Relaxed surfaces of MgCu2I4 (P-3m1)

Miller indices refer to the conventional cell with roughly a = 4.1 Å, c = 14.0 Å. A slab's termination, or an adsorbate's site, needn't be the most stable one. Unless it was free, the lattice is the bulk crystal's, which may come from another functional.

A (0001) slab (2 Cu, 4 I and 1 Mg atoms), relaxed in r2SCAN+rVV10 with the first 3 atoms held:
7
Lattice="4.1206 0 0 -2.0603 3.5685 0 0 0 24.9432" pbc="T T F"
I 0 2.379 10.522
I 2.06 1.19 13.99
Cu 0 2.379 15.209
I 2.06 1.19 7.161
Mg 0 0 8.842
Cu 2.06 1.19 16.561
I 0 2.379 17.787

A (01-13) slab (8 Cu, 16 I and 4 Mg atoms), relaxed in r2SCAN+rVV10 with the first 12 atoms held:
28
Lattice="4.1206 0 0 -2.0603 17.697 0 0 0 26.0864" pbc="T T F"
Mg 0 0 11.622
I 2.06 2.058 11.553
Cu 0 7.949 11.559
Cu 2.06 9.748 11.686
I 0 15.639 11.692
I 2.06 12.158 12.843
I 2.06 7.698 13.243
I 0 4.217 14.394
Cu 2.06 10.108 14.401
I 0 0.101 14.534
Mg 2.06 2.159 14.464
Cu 0 11.907 14.527
I 2.06 7.699 7.22
I 2.06 13.618 8.367
I 2.06 17.56 8.658
Cu 0 7.846 8.839
Mg 0 15.441 8.882
Cu 2.06 6.579 9.483
I 0 10.114 10.067
I 0 5.462 10.484
I 0 14.394 15.602
I 0 9.741 16.019
Cu 2.06 13.277 16.604
Mg 0 4.414 17.204
Cu 0 12.009 17.247
I 2.06 2.296 17.428
I 2.06 6.238 17.719
I 2.06 12.156 18.867

A (10-16) slab (12 Cu, 24 I and 6 Mg atoms), relaxed in r2SCAN+rVV10 with the first 22 atoms held:
42
Lattice="4.1206 0 0 0 25.6322 0 0 0 28.4254" pbc="T T F"
Cu 0 13.235 11.267
I 2.06 17.631 11.456
I 0 8.591 12.865
I 2.06 21.525 13.046
Cu 2.06 12.987 13.054
Mg 2.06 24.437 13.142
I 2.06 1.716 13.238
Cu 2.06 10.254 13.229
I 0 14.65 13.418
I 2.06 5.61 14.827
Cu 0 10.006 15.016
I 0 18.545 15.007
Mg 0 21.456 15.103
Cu 0 7.273 15.191
I 0 24.367 15.2
I 2.06 11.67 15.38
I 0 2.629 16.789
Cu 2.06 7.025 16.978
I 2.06 15.564 16.969
Mg 2.06 18.475 17.065
Cu 2.06 4.292 17.153
I 2.06 21.386 17.161
I 0 5.565 7.492
I 0 14.533 8.865
I 2.06 1.905 9.087
Mg 2.06 4.736 9.179
Cu 2.06 15.572 9.965
I 2.06 11.564 10.898
I 0 24.543 11.073
Mg 0 1.827 11.179
I 0 4.748 11.32
Cu 0 16.035 11.252
I 0 8.688 17.347
Cu 0 1.28 18.997
Cu 0 3.852 19.091
Mg 0 15.596 19.111
I 0 18.424 19.167
I 2.06 25.343 19.156
I 2.06 5.673 19.294
Cu 2.06 2.057 20.223
I 2.06 14.779 20.804
I 0 2.881 21.536

A (10-14) slab (10 Cu, 20 I and 5 Mg atoms), relaxed in r2SCAN+rVV10 with the first 15 atoms held:
35
Lattice="4.1206 0 0 0 20.058 0 0 0 28.5654" pbc="T T F"
Mg 0 4.821 11.699
I 0 11.824 12.02
Cu 2.06 13.527 12.052
I 0 1.947 12.174
I 2.06 5.155 13.731
Cu 0 13.633 13.853
I 2.06 15.336 13.884
Mg 2.06 2.281 14.206
I 2.06 9.285 14.528
Cu 0 10.988 14.559
I 2.06 19.466 14.681
I 0 2.616 16.238
Cu 2.06 11.094 16.36
I 0 12.796 16.391
Mg 0 19.8 16.713
I 0 7.732 7.332
Mg 2.06 7.272 9.153
I 2.06 14.146 9.385
I 2.06 4.48 9.637
Cu 0 15.357 10.281
I 0 17.766 11.061
I 0 7.722 11.246
Cu 2.06 16.175 11.438
I 0 6.785 16.942
Cu 2.06 8.444 17.073
I 0 16.905 17.189
I 2.06 0.107 18.779
I 2.06 10.231 18.889
Cu 0 8.385 19.009
Mg 2.06 17.38 19.28
Cu 0 5.839 19.354
I 2.06 4.332 19.807
Cu 2.06 6.844 20.407
I 0 16.937 21.105
I 0 7.868 21.581
